Relaxed crystal structures

CdGeI4 (C2/m), relaxed in r2SCAN+D4:
{"group": "C2/m", "cell": {"a": 15.823, "b": 4.255, "c": 7.359, "beta": 117.93}, "sites": [["Cd", "2a", 0, 0, 0], ["Ge", "2d", 0, 0.5, 0.5], ["I", "4i", 0.1245, 0, 0.7915], ["I", "4i", 0.3763, 0, 0.71]]}

CdGeP2 (I-42d), relaxed in r2SCAN+D4:
{"group": "I-42d", "cell": {"a": 5.739, "c": 10.79}, "sites": [["Cd", "4a", 0, 0, 0], ["Ge", "4b", 0, 0, 0.5], ["P", "8d", 0.2833, 0.25, 0.125]]}

Cd2P3I (C2/c), relaxed in r2SCAN+D4:
{"group": "C2/c", "cell": {"a": 8.28, "b": 9.315, "c": 7.534, "beta": 99.64}, "sites": [["Cd", "8f", 0.2522, 0.1424, 0.7817], ["P", "8f", 0.1111, 0.0459, 0.4622], ["P", "4e", 0, 0.1954, 0.25], ["I", "4e", 0, 0.621, 0.25]]}

CdGeN2 (Pna21), relaxed in r2SCAN+D4:
{"group": "Pna2_1", "cell": {"a": 5.595, "b": 6.874, "c": 5.41}, "sites": [["Cd", "4a", 0.0783, 0.6237, 0.987], ["Ge", "4a", 0.0664, 0.1254, -0.0098], ["N", "4a", 0.0477, 0.0929, 0.3306], ["N", "4a", 0.1139, 0.6575, 0.4019]]}

CdGeP2 (Pna21), relaxed in r2SCAN+D4:
{"group": "Pna2_1", "cell": {"a": 6.768, "b": 8.053, "c": 6.532}, "sites": [["Cd", "4a", 0.0894, 0.623, 0.998], ["Ge", "4a", 0.0707, 0.1268, -0.0043], ["P", "4a", 0.0614, 0.1111, 0.3535], ["P", "4a", 0.1012, 0.6386, 0.3884]]}
